Relaxed structures from a DFT study of antisite disorder in HfSi2 (Cmcm); long-range order parameter 0.76, where 1 is ordered and 0 random

They can include metastable forms, forms that only their symmetry keeps from distorting, and reference structures, such as a clean host or a free molecule. Many lattices were held, and may come from another functional. Learned potentials proposed many of the starting structures, and made any amorphous part.

A periodic cell (68 Hf and 136 Si atoms), relaxed in PBEsol with the lattice free:
204
Lattice="-0.0255 -14.1238 -0.0144 3.7019 -0.0083 -14.7673 15.0739 0.0288 3.7589" pbc="T T T"
Hf 4.165 -10.77 -14.279
Si 5.191 -13.333 -14.025
Si 6.954 -10.533 -13.873
Si 7.52 -6.39 -13.765
Si 3.707 -6.227 -13.802
Si 5.607 -3.561 -13.781
Hf 3.664 -1.513 -13.843
Hf 5.579 -8.284 -13.747
Si 7.851 -1.579 -13.034
Hf 7.262 -12.689 -12.374
Si 9.085 -10.555 -12.44
Si 11.962 -12.063 -12.16
Si 13.18 -1.343 -12.071
Si 5.566 -0.619 -12.087
Si 7.556 -8.367 -11.998
Si 3.631 -7.841 -12.017
Si 13.24 -6.144 -11.969
Si 3.683 -3.616 -12.038
Hf 3.57 -12.686 -11.941
Hf 14.891 -12.574 -11.923
Si 5.393 -10.589 -11.883
Si 13.408 -10.157 -11.867
Hf 5.593 -5.639 -11.948
Hf 9.325 -5.573 -11.927
Si 7.422 -3.615 -11.888
Si 10.985 -3.427 -11.883
Si 9.468 -0.275 -11.926
Si 15.016 -7.951 -11.839
Si 11.477 -7.764 -11.816
Hf 13.339 -3.94 -10.559
Si 10.492 -11.136 -10.393
Hf 3.822 -1.49 -10.413
Hf 5.566 -8.496 -10.261
Si 7.559 -6.551 -10.264
Si 12.96 -13.471 -10.214
Si 16.826 -13.388 -10.189
Si 5.613 -13.118 -10.186
Hf 7.617 -10.777 -10.23
Hf 9.542 -8.563 -10.222
Si 5.568 -3.592 -10.158
Si 16.659 -3.515 -10.183
Si 9.228 -3.371 -10.158
Si 3.531 -10.511 -10.145
Si 15.145 -10.535 -10.112
Hf 16.909 -8.472 -10.112
Si 14.957 -6.238 -10.106
Si 11.356 -5.965 -10.133
Hf 7.293 -1.394 -10.134
Hf 11.125 -1.415 -10.096
Hf 14.997 -1.368 -10.088
Si 9.089 -13.114 -10.041
Si 12.091 -9.444 -9.98
Si 3.701 -6.502 -9.987
Si 9.043 -5.357 -8.729
Si 7.561 -8.243 -8.465
Si 14.809 -7.954 -8.415
Hf 5.884 -5.747 -8.422
Si 3.784 -3.719 -8.366
Hf 14.988 -12.656 -8.32
Hf 3.656 -12.487 -8.28
Si 16.962 -10.563 -8.331
Si 5.651 -10.444 -8.256
Si 11.206 -7.629 -8.297
Si 7.424 -3.466 -8.313
Si 11.333 -3.514 -8.326
Si 14.963 -3.491 -8.266
Si 13.088 -0.914 -8.292
Si 5.285 -0.663 -8.253
Si 9.214 -0.706 -8.291
Si 16.872 -0.744 -8.296
Hf 11.181 -12.697 -8.226
Si 13.149 -10.617 -8.204
Hf 16.894 -5.593 -8.224
Hf 7.319 -12.691 -8.062
Si 9.347 -10.653 -8.135
Hf 3.64 -8.502 -8.132
Hf 13.114 -5.61 -8.106
Hf 2.427 -1.37 -7.981
Si 9.19 -8.693 -6.636
Si 1.805 -3.667 -6.624
Si 1.752 -13.429 -6.481
Si 13.067 -13.3 -6.535
Si 15.003 -10.578 -6.479
Hf 16.712 -8.446 -6.54
Si 7.877 -6.253 -6.51
Si 14.973 -6.32 -6.476
Si 11.039 -6.075 -6.463
Hf 3.783 -5.896 -6.46
Si 9.388 -3.546 -6.472
Hf 11.171 -1.417 -6.466
Hf 14.995 -1.4 -6.453
Si 9.296 -13.314 -6.4
Si 5.455 -13.13 -6.355
Si 7.449 -10.549 -6.37
Si 11.305 -10.512 -6.442
Hf 13.106 -8.469 -6.418
Hf 5.937 -8.335 -6.356
Si 5.857 -3.89 -6.405
Si 16.9 -3.479 -6.438
Si 13.1 -3.442 -6.428
Hf 7.314 -1.452 -6.421
Si 16.97 -13.595 -6.298
Si 3.781 -10.449 -6.317
Si 4.432 -1.992 -6.295
Hf 15.02 -12.759 -4.782
Hf 2.116 -1.62 -4.812
Hf 11.172 -12.589 -4.668
Si 11.128 -7.761 -4.694
Hf 16.727 -5.646 -4.681
Si 13.067 -0.668 -4.663
Si 1.924 -10.533 -4.577
Si 14.898 -7.825 -4.585
Hf 13.117 -5.525 -4.63
Si 7.523 -3.479 -4.552
Si 11.267 -3.424 -4.607
Si 15.043 -3.443 -4.605
Si 9.291 -0.83 -4.617
Hf 3.679 -12.554 -4.519
Hf 7.454 -12.583 -4.545
Si 13.196 -10.582 -4.548
Si 16.658 -10.482 -4.518
Si 5.707 -10.417 -4.545
Si 9.334 -10.449 -4.516
Hf 3.569 -8.354 -4.481
Si 7.76 -7.72 -4.535
Hf 1.732 -5.491 -4.5
Hf 9.425 -5.453 -4.456
Si 3.908 -3.699 -4.461
Si 5.47 -0.576 -4.536
Hf 5.813 -5.681 -4.381
Si 1.083 -8.795 -3.099
Si 1.809 -13.782 -2.833
Si 9.364 -13.319 -2.816
Si 13.081 -13.179 -2.813
Si 11.229 -10.523 -2.805
Hf 13.053 -8.444 -2.766
Si 13.126 -3.404 -2.792
Hf 7.374 -1.325 -2.769
Hf 11.244 -1.317 -2.815
Hf 14.843 -1.291 -2.841
Si 4.025 -10.519 -2.716
Si 3.811 -6.409 -2.688
Si 11.356 -6.177 -2.727
Si 14.942 -6.113 -2.746
Si 5.667 -3.501 -2.697
Si 9.369 -3.356 -2.691
Si 7.527 -10.507 -2.592
Hf 16.51 -8.474 -2.639
Hf 5.874 -8.382 -2.594
Hf 9.499 -8.366 -2.637
Si 7.64 -6.138 -2.615
Si 2.009 -3.495 -2.644
Si 5.592 -13.01 -2.529
Hf 3.882 -1.395 -2.542
Hf 15.018 -11.269 -2.318
Si 0.515 -1.541 -1.817
Si 2.246 -9.915 -1.234
Si 11.302 -3.375 -1.052
Hf 3.318 -12.585 -1.001
Si 15.036 -3.316 -1.047
Hf 11.137 -12.597 -0.926
Si 9.496 -10.443 -0.864
Si 12.958 -10.443 -0.861
Si 3.865 -8.004 -0.868
Si 14.801 -7.597 -0.895
Hf 1.944 -5.583 -0.868
Si 3.795 -3.517 -0.856
Si 7.487 -3.384 -0.895
Si 9.242 -0.817 -0.947
Si 13.221 -0.638 -0.93
Si 15.345 -13.478 -0.789
Hf 7.775 -12.6 -0.844
Si 7.658 -7.656 -0.792
Si 11.382 -7.599 -0.836
Hf 5.67 -5.526 -0.835
Hf 9.504 -5.378 -0.835
Hf 13.183 -5.333 -0.8
Si 5.526 -0.636 -0.782
Hf 5.548 -10.699 -0.445
Si 2.687 -1.231 -0.099
Si 11.27 -1.287 0.179
Si 14.903 -10.977 0.601
Si 12.999 -13.11 0.786
Si 5.726 -13.021 0.849
Si 11.331 -10.509 0.948
Si 7.821 -10.331 0.926
Hf 13.168 -8.416 1.01
Hf 9.577 -8.267 0.952
Si 5.605 -3.507 0.991
Si 13.849 -3.074 1.023
Hf 7.335 -1.342 0.958
Si 9.403 -13.592 1.094
Hf 5.914 -8.219 1.062
Si 11.389 -6.109 1.096
Si 15.035 -6.094 1.051
Si 7.652 -5.956 1.06
Si 8.934 -3.553 1.168
Hf 11.413 -3.362 1.793
Hf 14.789 -13.001 2.545
Si 12.973 -0.967 2.574
Si 13.198 -10.64 2.803
Si 15.19 -7.842 2.828
Hf 13.294 -5.565 2.896
Si 15.134 -3.624 3.07

A periodic cell (68 Hf and 136 Si atoms), relaxed in PBEsol with the lattice free:
204
Lattice="-0.0397 -14.1202 0.0039 3.7081 0.0146 -14.755 15.0658 0.0391 3.7473" pbc="T T T"
Hf 4.152 -10.75 -14.261
Si 5.179 -13.315 -13.994
Si 6.936 -10.533 -13.861
Si 3.702 -6.191 -13.766
Hf 3.66 -1.5 -13.805
Hf 5.577 -8.267 -13.706
Si 7.519 -6.374 -13.745
Si 5.621 -3.543 -13.747
Si 7.886 -1.57 -13.031
Si 9.07 -10.557 -12.459
Hf 7.232 -12.669 -12.318
Si 11.924 -12.05 -12.172
Si 13.166 -1.34 -12.072
Si 5.571 -0.614 -12.07
Si 3.622 -7.811 -11.991
Si 13.25 -6.114 -11.965
Si 3.685 -3.603 -12.01
Hf 3.558 -12.668 -11.908
Hf 14.879 -12.54 -11.916
Si 5.385 -10.569 -11.857
Si 13.409 -10.151 -11.898
Si 7.578 -8.333 -11.948
Hf 5.603 -5.625 -11.918
Hf 9.307 -5.572 -11.905
Si 7.433 -3.598 -11.868
Si 9.467 -0.234 -11.913
Si 14.996 -7.944 -11.833
Si 11.448 -7.7 -11.801
Si 11.009 -3.443 -11.842
Hf 13.415 -3.913 -10.564
Si 10.447 -11.116 -10.378
Hf 3.823 -1.469 -10.397
Si 12.93 -13.433 -10.204
Si 16.809 -13.358 -10.171
Hf 7.632 -10.72 -10.212
Hf 5.556 -8.468 -10.242
Si 7.553 -6.536 -10.213
Si 11.389 -5.833 -10.184
Si 16.645 -3.473 -10.172
Si 5.586 -13.102 -10.146
Si 3.538 -10.497 -10.111
Si 15.116 -10.508 -10.093
Hf 9.556 -8.52 -10.1
Hf 16.883 -8.438 -10.088
Si 14.942 -6.245 -10.086
Si 5.569 -3.573 -10.14
Si 9.235 -3.369 -10.134
Hf 7.301 -1.379 -10.121
Hf 11.121 -1.39 -10.094
Hf 14.99 -1.319 -10.091
Si 9.053 -13.085 -10.008
Si 12.099 -9.487 -10.034
Si 3.694 -6.467 -9.962
Si 9.009 -5.326 -8.648
Si 11.54 -7.62 -8.49
Si 7.519 -8.276 -8.359
Si 14.793 -7.951 -8.388
Hf 5.889 -5.738 -8.392
Si 3.806 -3.726 -8.355
Hf 14.968 -12.625 -8.3
Si 16.949 -10.535 -8.315
Si 11.34 -3.466 -8.319
Si 7.416 -3.442 -8.297
Si 13.078 -0.864 -8.291
Si 9.212 -0.679 -8.285
Si 16.859 -0.71 -8.288
Hf 11.159 -12.654 -8.203
Hf 3.618 -12.483 -8.244
Si 13.146 -10.577 -8.182
Si 5.632 -10.429 -8.237
Hf 16.874 -5.557 -8.21
Si 14.962 -3.432 -8.245
Si 5.288 -0.638 -8.249
Si 9.346 -10.583 -8.062
Hf 3.626 -8.473 -8.122
Hf 13.127 -5.535 -8.093
Hf 7.293 -12.642 -8.034
Hf 2.348 -1.445 -8.009
Si 9.707 -8.289 -7.154
Si 1.79 -3.689 -6.576
Si 1.76 -13.498 -6.473
Si 13.047 -13.259 -6.509
Si 14.993 -10.559 -6.455
Hf 16.703 -8.416 -6.527
Si 7.897 -6.4 -6.51
Si 14.957 -6.3 -6.464
Si 11.015 -6.034 -6.524
Hf 3.777 -5.871 -6.45
Si 9.384 -3.524 -6.461
Si 16.881 -3.442 -6.451
Hf 11.166 -1.383 -6.459
Si 9.269 -13.282 -6.381
Si 11.294 -10.494 -6.4
Hf 13.106 -8.458 -6.384
Si 5.86 -3.876 -6.393
Si 13.09 -3.4 -6.403
Hf 7.299 -1.429 -6.419
Hf 14.969 -1.356 -6.446
Si 16.942 -13.575 -6.267
Si 5.424 -13.111 -6.335
Si 3.737 -10.424 -6.285
Si 7.51 -10.422 -6.342
Hf 5.861 -8.326 -6.312
Si 4.401 -2.016 -6.338
Hf 15.003 -12.728 -4.751
Hf 2.131 -1.653 -4.804
Si 11.111 -7.725 -4.697
Hf 16.709 -5.602 -4.677
Hf 11.143 -12.571 -4.641
Si 7.766 -7.83 -4.564
Si 14.895 -7.795 -4.564
Hf 13.1 -5.502 -4.625
Si 7.52 -3.478 -4.556
Si 11.251 -3.402 -4.601
Si 15.024 -3.4 -4.588
Si 9.275 -0.809 -4.62
Si 5.436 -0.588 -4.551
Si 13.049 -0.619 -4.644
Hf 3.605 -12.594 -4.532
Hf 7.42 -12.566 -4.544
Si 13.197 -10.58 -4.501
Si 1.977 -10.449 -4.461
Si 5.667 -10.427 -4.55
Si 9.309 -10.438 -4.503
Si 16.651 -10.437 -4.512
Hf 3.548 -8.268 -4.464
Hf 1.721 -5.492 -4.467
Hf 9.418 -5.447 -4.46
Hf 5.812 -5.679 -4.383
Si 3.911 -3.709 -4.445
Si 1.09 -8.651 -3.041
Si 1.789 -13.858 -2.772
Si 9.318 -13.301 -2.801
Si 13.07 -13.074 -2.793
Si 3.942 -10.515 -2.781
Si 11.205 -10.513 -2.777
Hf 13.034 -8.438 -2.765
Si 13.108 -3.379 -2.783
Hf 7.356 -1.319 -2.781
Hf 11.223 -1.294 -2.814
Hf 14.807 -1.25 -2.801
Si 3.815 -6.36 -2.652
Si 11.341 -6.165 -2.725
Si 14.927 -6.079 -2.74
Si 5.667 -3.515 -2.689
Si 9.359 -3.352 -2.698
Si 7.497 -10.504 -2.589
Hf 5.842 -8.376 -2.602
Hf 9.49 -8.367 -2.647
Hf 16.512 -8.425 -2.623
Si 7.641 -6.18 -2.639
Si 2.002 -3.495 -2.616
Si 5.558 -13.018 -2.538
Hf 3.894 -1.419 -2.53
Hf 15.157 -11.278 -2.272
Si 2.232 -9.906 -1.21
Si 11.286 -3.359 -1.059
Hf 3.295 -12.593 -0.995
Si 15.021 -3.3 -1.031
Si 9.21 -0.819 -0.952
Hf 11.088 -12.589 -0.913
Si 12.997 -10.491 -0.889
Si 9.465 -10.435 -0.865
Si 3.852 -7.997 -0.859
Si 14.761 -7.589 -0.903
Si 7.477 -3.378 -0.899
Si 13.177 -0.508 -0.923
Si 15.379 -13.485 -0.76
Hf 7.739 -12.591 -0.816
Si 7.637 -7.668 -0.795
Si 11.365 -7.598 -0.841
Hf 1.932 -5.585 -0.843
Hf 5.681 -5.532 -0.823
Hf 9.487 -5.374 -0.84
Hf 13.166 -5.323 -0.804
Si 3.798 -3.529 -0.837
Si 5.519 -0.611 -0.784
Hf 5.498 -10.674 -0.496
Si 2.689 -1.243 -0.088
Si 11.258 -1.266 0.159
Si 14.909 -10.876 0.694
Si 13.012 -12.903 0.752
Si 5.674 -12.979 0.866
Si 11.318 -10.492 0.926
Si 7.78 -10.32 0.919
Hf 9.553 -8.259 0.947
Hf 13.151 -8.417 1.009
Si 5.605 -3.528 1.009
Hf 7.309 -1.343 0.968
Si 9.387 -13.609 1.104
Hf 5.894 -8.23 1.065
Si 11.374 -6.108 1.087
Si 15.005 -6.084 1.061
Si 7.64 -5.957 1.063
Si 13.848 -3.166 1.058
Si 8.912 -3.547 1.156
Hf 11.395 -3.352 1.757
Si 15.5 -1.524 1.972
Si 12.945 -0.955 2.529
Hf 14.757 -13.011 2.551
Si 13.169 -10.625 2.816
Si 15.149 -7.827 2.863
Hf 13.267 -5.553 2.905
Si 15.116 -3.632 3.115

A periodic cell (68 Hf and 136 Si atoms), relaxed in PBEsol with the lattice free:
204
Lattice="-3.7117 0.0244 14.6224 -0.0391 14.3709 -3.64 -14.9688 0.0263 -3.6862" pbc="T T T"
Hf -15.001 12.744 -6.475
Si -11.2 10.872 -4.663
Si -5.608 13.684 -4.685
Si -9.336 13.905 -4.717
Si -14.961 6.749 -4.622
Si -13.116 13.537 -4.647
Si -7.532 10.595 -4.489
Si -14.948 10.756 -4.473
Hf -12.876 8.73 -4.396
Si -7.528 7.811 -3.151
Si -11.363 3.675 -2.891
Si -13.204 0.732 -2.821
Si -14.994 3.689 -2.769
Hf -9.309 5.711 -2.795
Hf -13.179 5.786 -2.776
Si -9.416 10.737 -2.832
Si -13.049 10.893 -2.758
Hf -7.479 12.838 -2.781
Hf -14.959 12.907 -2.788
Hf -11.167 12.943 -2.839
Hf -3.682 12.874 -2.801
Si -3.824 7.982 -2.704
Si -14.952 8.12 -2.72
Si -1.958 10.709 -2.703
Si -5.616 10.773 -2.748
Hf -5.689 6.001 -2.565
Si -10.909 8.123 -2.613
Hf -4.781 3.675 -1.531
Si -7.638 10.474 -1.152
Hf -11.314 1.483 -1.061
Si -9.503 3.469 -1.115
Hf -14.939 1.519 -0.954
Si -13.086 3.622 -1.008
Si -1.922 3.735 -0.964
Si -11.25 6.365 -1.028
Si -7.709 6.963 -1
Hf -13.032 8.77 -0.994
Si -13.084 13.677 -0.962
Si -9.314 13.662 -0.968
Hf -3.502 1.382 -0.86
Si -14.918 6.544 -0.931
Hf -5.592 8.731 -0.864
Si -14.938 10.834 -0.933
Si -3.75 10.818 -0.901
Si -11.26 10.936 -0.934
Si -5.579 13.617 -0.944
Si -1.829 13.562 -0.92
Si -7.255 4.56 -0.842
Si -3.759 6.407 -0.844
Hf -2.009 8.705 -0.762
Si -7.337 2.054 -0.391
Si -9.793 8.925 -0.386
Si -7.434 12.453 0.2
Hf -9.36 5.741 0.719
Si -13.076 0.805 0.819
Si -5.521 0.807 0.823
Si -9.306 0.955 0.792
Si -14.952 3.634 0.843
Hf -13.072 5.693 0.813
Si -1.757 0.743 0.94
Si -11.16 3.595 0.881
Si -3.689 3.608 0.929
Si -14.747 8.121 0.931
Si -16.796 10.848 0.861
Si -13.062 10.828 0.872
Si -5.572 10.85 0.919
Si -9.365 10.984 0.899
Hf -14.916 12.94 0.871
Hf -3.664 12.915 0.9
Hf -11.286 13.01 0.883
Hf -5.599 5.773 0.986
Hf -1.828 5.779 0.951
Si -7.481 8.015 1.023
Si -3.765 8.007 0.993
Si -1.852 10.799 0.952
Si -11.489 7.903 1.07
Si -7.596 3.812 1.41
Si -9.189 13.487 2.512
Hf -11.233 1.476 2.62
Hf -7.361 1.491 2.621
Si -13.094 3.592 2.578
Hf -16.651 8.751 2.633
Hf -9.412 8.779 2.631
Si -5.643 13.513 2.616
Hf -14.936 1.527 2.669
Hf -3.637 1.486 2.719
Si -16.716 3.645 2.72
Si -5.47 3.563 2.692
Si -1.809 3.62 2.689
Si -7.721 6.227 2.747
Si -14.87 6.452 2.654
Si -14.887 10.839 2.68
Si -3.683 10.791 2.726
Si -11.15 10.947 2.686
Si -7.484 10.874 2.67
Si -16.958 13.296 2.743
Si -1.83 13.625 2.725
Si -13.143 13.888 2.729
Si -11.067 6.225 2.781
Si -3.735 6.445 2.799
Hf -5.566 8.748 2.763
Hf -1.862 8.684 2.826
Si -12.797 9.174 2.942
Hf -9.508 4.041 3.324
Si -9.254 0.902 4.435
Si -3.643 3.59 4.424
Hf -5.749 5.696 4.411
Si -7.579 7.912 4.423
Si -14.732 8.012 4.409
Si -16.729 10.867 4.449
Si -5.572 11.017 4.365
Hf -7.489 12.898 4.432
Hf -11.241 12.985 4.446
Si -5.501 0.803 4.549
Si -13.083 1.012 4.544
Si -7.244 3.42 4.549
Si -15.043 3.719 4.459
Hf -13.106 5.636 4.509
Hf -1.71 5.729 4.459
Si -11.279 7.886 4.453
Si -9.341 10.838 4.516
Hf -3.665 12.901 4.456
Hf -14.886 12.979 4.525
Si -16.671 0.739 4.635
Si -1.826 0.833 4.568
Si -11.694 3.378 4.646
Hf -16.795 5.862 4.553
Si -13.035 10.964 4.589
Si -3.762 7.75 4.843
Si -9.486 5.816 5.275
Si -5.896 9.058 5.614
Si -9.279 3.413 6.087
Hf -16.612 8.729 6.109
Si -14.967 6.399 6.288
Hf -9.39 8.687 6.291
Si -14.89 10.869 6.31
Si -11.132 10.887 6.298
Si -7.591 10.922 6.346
Hf -7.365 1.338 6.382
Hf -11.001 1.378 6.391
Hf -3.655 1.569 6.444
Si -5.69 3.508 6.393
Si -16.921 3.878 6.361
Hf -3.795 5.328 6.372
Si -7.491 6.438 6.355
Hf -13.015 8.747 6.362
Si -3.693 10.758 6.377
Si -16.834 13.458 6.372
Hf -13.558 2.93 6.549
Si -11.318 6.282 6.519
Si -15.822 1.776 6.818
Si -12.379 13.489 6.798
Hf -5.643 12.904 6.899
Hf -9.43 13.238 7.085
Hf -4.321 8.19 7.529
Si -11.278 3.624 7.866
Si -8.697 4.922 7.928
Si -7.262 8.096 7.995
Hf -13.266 5.769 8.124
Si -14.995 8.004 8.129
Si -13.065 10.871 8.149
Hf -14.906 12.985 8.138
Si -17.162 0.452 8.183
Si -9.25 0.475 8.213
Hf -16.942 5.979 8.159
Si -11.212 7.932 8.19
Si -5.621 10.565 8.18
Si -16.659 10.781 8.152
Si -9.373 10.769 8.151
Si -15.239 3.914 8.349
Si -5.51 0.495 8.356
Si -13.054 0.835 8.442
Si -7.095 3.205 8.358
Hf -5.846 5.616 8.367
Si -3.907 3.671 8.491
Si -3.739 12.443 8.757
Si -11.293 12.63 8.935
Si -7.451 12.65 8.895
Hf -10.657 5.671 9.522
Hf -15.338 1.553 9.845
Hf -13.056 3.364 9.903
Hf -13.143 8.713 9.888
Hf -9.286 8.749 9.93
Si -3.718 10.453 9.881
Si -5.479 13.682 9.914
Hf -10.85 1.559 9.961
Hf -3.63 1.557 10.021
Si -17.01 3.776 9.988
Si -7.704 6.375 10.034
Si -3.811 6.836 9.953
Hf -7.527 1.194 10.07
Si -14.951 6.455 10.056
Hf -5.849 8.651 10.061
Si -7.487 10.684 10.158
Si -8.875 3.629 10.292
Hf -6.141 3.498 10.891
Si -13.162 1.071 11.53
Si -10.975 3.797 11.512
Si -5.514 0.917 11.742
Si -3.707 3.852 11.858
Hf -3.645 8.829 11.896
Hf -5.537 6.046 11.961
Si -9.496 1.297 12.234
Hf -3.77 1.64 13.714

A periodic cell (68 Hf and 136 Si atoms), relaxed in PBEsol with the lattice free:
204
Lattice="-3.7812 -0.0146 14.529 3.8332 -14.19 0.0279 15.1438 -0.0533 3.6372" pbc="T T T"
Si 3.857 -6.058 0.826
Si 1.989 -3.568 0.844
Hf 5.669 -8.437 0.896
Hf 3.759 -1.498 0.947
Si 3.914 -10.608 1.047
Hf 2.108 -8.517 1.002
Si 5.694 -13.526 1.067
Si 11.884 -12.305 2.425
Si 9.671 -11.028 2.452
Hf 7.612 -12.756 2.694
Hf 1.888 -5.675 2.745
Si 7.538 -3.597 2.714
Si 5.572 -0.526 2.67
Si 5.832 -10.612 2.834
Si 7.602 -7.913 2.804
Si 11.291 -7.925 2.758
Si 3.833 -7.751 2.767
Hf 9.485 -5.644 2.774
Si 3.77 -3.559 2.787
Si 11.314 -3.585 2.766
Si 9.509 -1.056 2.818
Hf 3.94 -12.738 2.86
Si 2.181 -10.746 2.872
Hf 5.689 -5.625 2.859
Si 1.902 -0.834 2.863
Si 13.449 -10.574 3.026
Hf 14.936 -12.809 3.113
Si 12.149 -5.821 3.847
Si 7.325 -1.436 3.932
Si -0.071 -1.832 4.027
Si 10.989 -10.253 4.442
Hf 8.182 -10.083 4.444
Si 14.997 -6.385 4.5
Hf 10.292 -12.958 4.562
Hf 1.927 -8.586 4.566
Hf 5.602 -8.486 4.589
Hf 13.065 -8.455 4.56
Si 9.722 -7.867 4.562
Si 7.572 -6.253 4.589
Si 3.745 -6.229 4.62
Si 1.978 -3.565 4.62
Si 13.244 -3.604 4.598
Si 5.684 -3.467 4.594
Si 9.541 -3.535 4.568
Hf 3.809 -1.466 4.627
Hf 11.463 -1.545 4.603
Hf 15.124 -1.541 4.611
Si 12.986 -13.724 4.749
Si 5.891 -13.378 4.68
Si 17.121 -13.322 4.672
Si 3.889 -10.618 4.658
Hf 15.068 -10.356 5.301
Si 1.365 -1.186 5.945
Hf 12.584 -11.501 6.236
Si 15.224 -3.764 6.239
Si 5.936 -10.656 6.293
Si 7.631 -8.001 6.292
Si 15.163 -7.899 6.332
Hf 9.497 -5.665 6.341
Si 7.652 -3.518 6.303
Si 9.434 -1.237 6.333
Si 5.881 -0.837 6.271
Hf 3.951 -12.789 6.409
Si 2.002 -10.713 6.388
Si 11.308 -7.86 6.371
Hf 13.284 -5.7 6.397
Hf 1.826 -5.65 6.425
Hf 5.707 -5.641 6.363
Si 11.419 -3.622 6.406
Si 0.005 -3.531 6.396
Si 13.325 -0.812 6.429
Hf 15.32 -12.989 6.53
Hf 7.761 -12.751 6.498
Si 9.735 -10.797 6.486
Si 3.875 -7.807 6.465
Si 3.773 -3.533 6.581
Si 10.553 -13.044 7.306
Si 3.709 -1.158 7.424
Si 1.887 -8.479 7.463
Si 13.25 -13.59 8.036
Si 5.818 -13.635 8.118
Si 15.072 -10.764 8.1
Hf 13.283 -8.651 8.109
Si 7.622 -6.295 8.14
Si 11.433 -6.317 8.136
Si 5.997 -3.696 8.128
Si 2.03 -13.31 8.218
Si 4.324 -10.829 8.162
Hf 9.432 -8.562 8.235
Si 15.173 -6.405 8.2
Si 9.581 -3.612 8.176
Si 13.288 -3.59 8.201
Hf 11.414 -1.51 8.227
Si 17.198 -13.456 8.314
Si 7.624 -10.67 8.258
Si 11.333 -10.506 8.339
Hf 5.792 -8.544 8.286
Si 3.702 -6.056 8.276
Si 1.617 -3.678 8.272
Hf 7.671 -1.598 8.26
Hf -0.048 -1.521 8.283
Si -0.152 -6.254 8.391
Si 8.667 -12.894 9.056
Hf 2.066 -10.276 9.378
Hf 3.856 -2.948 9.443
Hf 11.406 -12.806 9.909
Si 13.312 -10.737 9.944
Si 0.138 -8.146 9.857
Si 3.639 -7.916 9.91
Hf 9.724 -5.706 9.914
Si 7.709 -3.672 9.93
Si 5.654 -0.929 9.898
Hf 15.2 -12.789 9.984
Si 9.528 -10.678 9.996
Si 11.417 -7.937 9.952
Si 15.053 -7.941 10.02
Hf 5.612 -5.679 9.956
Hf 13.299 -5.698 10.013
Si 11.436 -3.582 10.014
Si 13.374 -0.889 10.017
Si 9.509 -0.824 9.992
Si -1.952 -0.734 9.982
Hf 4.06 -12.813 10.14
Si 5.853 -10.631 10.133
Si 7.674 -7.62 10.093
Si -0.198 -3.669 10.099
Si 1.999 -0.863 10.055
Hf 1.837 -5.608 10.221
Si 7.072 -12.704 10.877
Si 1.933 -3.164 11.355
Si -0.379 -6.419 11.602
Si 9.577 -13.607 11.728
Si 0.204 -10.733 11.71
Si 3.502 -10.64 11.699
Hf 5.805 -8.441 11.749
Si 13.279 -13.426 11.775
Si 1.845 -13.305 11.76
Si 11.361 -10.709 11.787
Si 14.923 -10.721 11.779
Hf 13.195 -8.664 11.796
Hf 9.555 -8.558 11.805
Si 5.651 -3.569 11.784
Si 9.635 -3.635 11.848
Si 13.218 -3.595 11.808
Hf 7.7 -1.61 11.831
Hf 11.358 -1.479 11.829
Hf -0.155 -1.417 11.777
Si 7.807 -10.517 11.9
Hf 1.822 -8.55 11.869
Si 3.876 -6.514 11.942
Si 11.511 -6.459 11.911
Hf 7.71 -5.516 11.857
Hf 3.9 -1.353 11.943
Si -2.011 -3.485 11.955
Si 5.62 -13.821 12.447
Hf 5.629 -11.12 13.138
Hf 0.308 -4.206 13.171
Hf 3.444 -4.165 13.268
Si 1.909 -6.375 13.447
Hf 11.279 -12.82 13.52
Hf 15.224 -12.785 13.495
Si 13.217 -10.785 13.535
Si 3.907 -8.485 13.584
Si -0.068 -7.875 13.617
Si 7.657 -7.72 13.57
Si 1.838 -1.971 13.595
Hf 7.934 -12.862 13.692
Hf 3.474 -12.795 13.694
Si 9.615 -10.68 13.652
Si 1.829 -10.616 13.713
Si 11.389 -8.236 13.677
Si 12.802 -5.257 13.738
Si 11.264 -3.425 13.703
Si 5.797 -0.972 13.682
Si -1.931 -0.838 13.666
Hf 0.186 -12.75 13.844
Hf 5.768 -5.772 13.824
Si 7.597 -3.624 13.783
Si 9.468 -0.545 13.752
Hf 9.735 -5.715 13.865
Si 5.698 -13.504 15.148
Si 7.506 -10.646 15.182
Si 3.763 -10.664 15.369
Si 11.599 -6.719 15.422
Si 3.706 -6.298 15.369
Si 5.592 -3.551 15.361
Hf 13.274 -8.867 15.54
Hf 9.458 -8.676 15.496
Hf 5.662 -8.645 15.471
Si 1.834 -3.635 15.476
Si 9.506 -3.461 15.456
Hf 3.735 -1.497 15.458
Hf 7.67 -1.498 15.502
Hf 11.319 -1.407 15.502
Si 9.624 -13.65 15.58
Hf 13.231 -12.543 15.586
Si 11.211 -10.795 15.605
Si 7.7 -6.363 15.569
Si 10.03 -5.469 16.69
Hf 13.045 -5.781 17.349
Si 11.337 -3.52 17.33
Si 9.468 -0.528 17.254
Si 11.38 -8.307 17.446
Si 13.169 -10.796 17.668
